Relaxed surfaces of GeNi2Ga2 (P-3m1)

Miller indices refer to the conventional cell with roughly a = 4.0 Å, c = 4.9 Å. A slab's termination, or an adsorbate's site, needn't be the most stable one. Unless it was free, the lattice is the bulk crystal's, which may come from another functional.

A (11-20) slab with C added as an adsorbate (1 C, 8 Ga, 4 Ge and 8 Ni atoms), relaxed in RPBE with the first 10 atoms held:
21
Lattice="5.0113 0 0 0 7.1339 0 0 0 20.1581" pbc="T T F"
Ge 0 0 5.67
Ga 1.791 2.436 5.658
Ga 3.221 4.698 5.658
Ni 4.314 2.34 5.835
Ni 0.697 4.794 5.835
Ga 3.163 1.185 7.744
Ga 1.848 5.949 7.744
Ge 0 3.567 7.783
Ni 0.696 1.15 7.859
Ni 4.315 5.984 7.859
Ge 4.992 0 9.836
Ga 3.199 4.78 9.835
Ga 1.809 2.405 9.873
Ni 4.282 2.398 9.871
Ni 0.71 4.73 9.857
Ga 2.924 0.826 11.913
Ni 0.407 1.208 11.946
Ni 4.546 5.994 11.914
Ge 0.019 3.57 12.052
Ga 2.204 5.081 12.385
C 1.13 6.806 12.544

A (11-20) slab with C added as an adsorbate (1 C, 8 Ga, 4 Ge and 8 Ni atoms), relaxed in RPBE with the first 10 atoms held:
21
Lattice="5.0113 0 0 0 7.1339 0 0 0 20.1581" pbc="T T F"
Ge 0 0 5.67
Ga 1.791 2.436 5.658
Ga 3.221 4.698 5.658
Ni 4.314 2.34 5.835
Ni 0.697 4.794 5.835
Ga 3.163 1.185 7.744
Ga 1.848 5.949 7.744
Ge 0 3.567 7.783
Ni 0.696 1.15 7.859
Ni 4.315 5.984 7.859
Ge 0.039 0.001 9.804
Ga 1.812 2.398 9.9
Ni 4.298 2.365 9.85
Ni 0.642 4.685 9.942
Ga 3.14 4.765 9.882
Ni 4.304 6.048 11.721
Ni 0.826 0.999 11.789
Ga 3.231 1.202 11.903
C 0.54 4.664 11.949
Ga 1.995 5.954 12.218
Ge 0.164 2.966 12.677

A (11-20) slab with C added as an adsorbate (1 C, 8 Ga, 4 Ge and 8 Ni atoms), relaxed in RPBE with the first 10 atoms held:
21
Lattice="5.0113 0 0 0 7.1339 0 0 0 20.1581" pbc="T T F"
Ge 0 0 5.67
Ga 1.791 2.436 5.658
Ga 3.221 4.698 5.658
Ni 4.314 2.34 5.835
Ni 0.697 4.794 5.835
Ga 3.163 1.185 7.744
Ga 1.848 5.949 7.744
Ge 0 3.567 7.783
Ni 0.696 1.15 7.859
Ni 4.315 5.984 7.859
Ni 4.342 2.398 9.787
Ni 0.636 4.722 9.82
Ge 0.096 0.007 9.858
Ga 1.853 2.409 9.875
Ga 3.116 4.76 9.945
Ni 0.718 1.274 11.825
Ga 3.198 1.227 11.946
Ni 4.434 6.181 11.915
Ge 4.778 3.584 12.074
C 3.195 4.793 12.134
Ga 1.715 6.062 12.463

A (11-20) slab with CH3 added as an adsorbate (1 C, 8 Ga, 4 Ge, 3 H and 8 Ni atoms), relaxed in RPBE with the first 10 atoms held:
24
Lattice="5.0113 0 0 0 7.1339 0 0 0 20.1581" pbc="T T F"
Ge 0 0 5.67
Ga 1.791 2.436 5.658
Ga 3.221 4.698 5.658
Ni 4.314 2.34 5.835
Ni 0.697 4.794 5.835
Ga 3.163 1.185 7.744
Ga 1.848 5.949 7.744
Ge 0 3.567 7.783
Ni 0.696 1.15 7.859
Ni 4.315 5.984 7.859
Ni 4.307 2.397 9.793
Ni 0.672 4.71 9.798
Ga 1.846 2.44 9.882
Ge 0.064 7.126 9.853
Ga 3.105 4.82 10.028
Ni 0.717 1.223 11.774
Ni 4.389 5.96 11.758
Ga 3.231 1.121 11.869
Ge 4.977 3.564 11.949
Ga 1.82 6.11 12.5
H 2.184 4.358 14.417
C 1.975 5.434 14.414
H 1.033 5.632 14.94
H 2.798 5.973 14.902

A (11-20) slab with CH3 added as an adsorbate (1 C, 8 Ga, 4 Ge, 3 H and 8 Ni atoms), relaxed in RPBE with the first 10 atoms held:
24
Lattice="5.0113 0 0 0 7.1339 0 0 0 20.1581" pbc="T T F"
Ge 0 0 5.67
Ga 1.791 2.436 5.658
Ga 3.221 4.698 5.658
Ni 4.314 2.34 5.835
Ni 0.697 4.794 5.835
Ga 3.163 1.185 7.744
Ga 1.848 5.949 7.744
Ge 0 3.567 7.783
Ni 0.696 1.15 7.859
Ni 4.315 5.984 7.859
Ni 4.33 2.383 9.85
Ni 0.692 4.724 9.807
Ge 0.048 0.016 9.914
Ga 1.828 2.374 9.934
Ga 3.16 4.751 9.85
Ni 4.26 5.888 11.807
Ga 3.189 1.077 11.9
Ge 4.899 3.578 11.966
Ga 1.757 5.92 11.993
Ni 0.672 1.283 12.097
C 0.991 1.364 14.104
H 1.494 2.293 14.399
H 1.583 0.507 14.45
H 0.003 1.321 14.575

A (11-20) slab (8 Ga, 4 Ge and 8 Ni atoms), relaxed in RPBE with the first 10 atoms held:
20
Lattice="5.0113 0 0 0 7.1339 0 0 0 20.1581" pbc="T T F"
Ge 0 0 5.67
Ga 1.791 2.436 5.658
Ga 3.221 4.698 5.658
Ni 4.314 2.34 5.835
Ni 0.697 4.794 5.835
Ga 3.163 1.185 7.744
Ga 1.848 5.949 7.744
Ge 0 3.567 7.783
Ni 0.696 1.15 7.859
Ni 4.315 5.984 7.859
Ni 4.315 2.411 9.801
Ni 0.69 4.717 9.808
Ge 0.008 -0.001 9.884
Ga 1.848 2.378 9.926
Ga 3.159 4.757 9.93
Ni 0.68 1.23 11.844
Ni 4.306 5.916 11.836
Ga 3.204 1.133 12.035
Ge 5.001 3.567 11.994
Ga 1.782 5.992 12.031
